Relaxed surfaces of NaClF2 (R-3m)

Miller indices refer to the conventional cell with roughly a = 3.6 Å, c = 17.1 Å. A slab's termination, or an adsorbate's site, needn't be the most stable one. Unless it was free, the lattice is the bulk crystal's, which may come from another functional.

A (01-12) slab (5 Cl, 10 F and 5 Na atoms), relaxed in r2SCAN:
20
Lattice="3.6854 0 0 0 6.0871 0 0 0 28.0984" pbc="T T F"
F 0 0.237 7.514
Cl 0 1.999 8.053
Na 1.843 5.144 8.201
F 0 3.82 8.671
F 1.843 5.101 10.486
Na 0 3.814 11.032
Cl 1.843 0.797 11.101
F 1.843 2.566 11.717
F 0 4.021 13.378
Na 1.843 2.74 14.049
Cl 0 5.784 14.049
F 0 1.459 14.72
F 1.843 2.914 16.381
Cl 1.843 4.684 16.998
Na 0 1.666 17.066
F 1.843 0.379 17.612
F 0 1.66 19.428
Na 1.843 0.336 19.897
Cl 0 3.481 20.045
F 0 5.243 20.584

A (11-20) slab (7 Cl, 14 F and 7 Na atoms), relaxed in r2SCAN:
28
Lattice="6.0871 0 0 -2.2313 5.9806 0 0 0 25.8763" pbc="T T F"
F 0.23 2.185 7.434
Cl 1.928 2.99 7.399
F 3.626 3.795 7.434
Na 0 0 7.584
Na -1.116 2.99 9.163
Cl 3.044 0 9.288
F 4.795 0.678 9.3
F -0.939 5.303 9.3
Na 0 0 11.125
F 0.161 2.336 11.077
Cl 1.928 2.99 11.081
F 3.695 3.645 11.077
Cl 3.044 0 12.938
F 4.806 0.664 12.938
Na -1.116 2.99 12.938
F -0.95 5.316 12.938
Na 0 0 14.751
F 0.161 2.336 14.799
Cl 1.928 2.99 14.796
F 3.695 3.645 14.799
Cl 3.044 0 16.588
F 4.795 0.678 16.576
F -0.939 5.303 16.576
Na -1.116 2.99 16.714
Na 0 0 18.292
F 0.23 2.185 18.442
F 3.626 3.795 18.442
Cl 1.928 2.99 18.478

A (02-21) slab (14 Cl, 28 F and 14 Na atoms), relaxed in r2SCAN:
56
Lattice="7.3708 0 0 -1.8427 11.4556 0 0 0 25.9426" pbc="T T F"
F 3.814 6.763 7.61
F 0.101 6.65 7.666
Na 5.405 10.825 8.201
Cl 0.031 8.413 8.302
Cl 3.631 8.493 8.28
Na 1.975 5.871 8.718
Na 5.61 5.876 8.74
F -0.061 10.169 8.973
F 3.475 10.239 8.984
F 0.094 4.566 9.535
F 3.791 4.723 9.51
Cl 0.003 2.704 9.712
F -0.089 0.81 9.929
Cl 3.681 2.815 9.913
F 3.583 1.052 10.335
F 1.921 6.469 10.918
F 5.654 6.506 10.937
Na -0.055 11.233 11.004
Na 3.544 11.264 11.024
Cl 1.835 8.296 11.43
Cl 5.533 8.338 11.417
Na 0.101 5.324 11.793
Na 3.781 5.32 11.776
F 1.747 10.097 11.948
F 5.415 10.149 11.904
F 1.931 4.208 12.697
F 5.633 4.201 12.661
Cl 1.843 2.345 12.971
Cl 5.528 2.345 12.971
F 1.755 0.482 13.246
F 5.424 0.49 13.282
F 0.096 6.049 13.995
F 3.799 5.997 14.038
Na 1.741 10.822 14.15
Na 5.433 10.826 14.167
Cl 3.681 7.808 14.525
Cl 0.008 7.85 14.512
Na 1.898 4.913 14.939
Na 5.669 4.882 14.919
F 3.559 9.64 15.006
F -0.078 9.677 15.024
F 0.102 3.638 15.608
Cl 0.004 1.876 16.029
F 3.774 3.881 16.013
Cl 3.682 1.986 16.231
F 3.591 0.124 16.407
F 5.423 11.423 16.432
F 5.739 5.907 16.958
F 1.904 5.977 16.97
Na -0.132 10.275 17.225
Na 3.603 10.27 17.203
Cl 1.812 7.733 17.641
Na 3.809 5.321 17.742
Cl 5.582 7.653 17.663
F 5.399 9.383 18.333
F 1.741 9.496 18.276

A (11-23) slab (14 Cl, 28 F and 14 Na atoms), relaxed in r2SCAN:
56
Lattice="6.0871 0 0 2.2313 12.5702 0 0 0 27.0942" pbc="T T F"
F 3.036 9.956 7.672
F 1.832 1.72 8.13
Cl 4.53 8.828 8.192
Na 3.265 12.152 8.157
Cl 3.6 1.371 8.466
F 5.959 7.85 8.828
F 5.435 0.971 8.868
Na 6.382 3.071 9.316
Na 1.659 9.285 9.348
F 1.315 5.088 9.397
Cl 3.062 4.794 9.887
F 2.813 11.36 10.24
F 4.87 4.463 10.457
Cl 4.633 11.081 10.498
Na 6.083 6.421 10.741
F 6.465 10.731 10.65
Na 5.14 0.202 11.108
F 1.469 8.14 11.303
F 6.19 2.196 11.414
Cl 1.895 1.839 11.839
Cl 3.273 7.958 11.842
F 3.673 1.493 12.288
F 5.049 7.775 12.372
Na 4.774 3.529 12.634
Na 6.387 9.649 12.711
F 6.266 5.271 12.879
F 7.335 11.763 13.194
Cl 1.928 5.06 13.547
Cl 3.044 11.345 13.547
F 4.839 10.928 13.9
F 3.677 4.849 14.216
Na 3.556 0.472 14.383
Na 5.169 6.592 14.46
F 4.894 2.346 14.722
F 6.269 8.628 14.807
Cl 0.582 2.163 15.252
Cl 1.961 8.282 15.255
F 3.752 7.925 15.68
F 2.387 1.981 15.792
Na 4.803 9.919 15.986
Na 3.86 3.7 16.353
F 5.709 11.96 16.444
F 5.073 5.657 16.637
Cl 7.541 11.61 16.596
F 3.274 11.331 16.854
Cl 6.881 5.327 17.207
Na 2.197 0.836 17.746
F 2.541 5.033 17.697
Na 3.561 7.049 17.778
F 4.508 9.149 18.226
F 3.983 2.271 18.266
Cl 6.343 8.75 18.628
Cl 5.413 1.292 18.902
Na 2.822 10.539 18.937
F 2.024 8.401 18.964
F 0.82 0.164 19.422
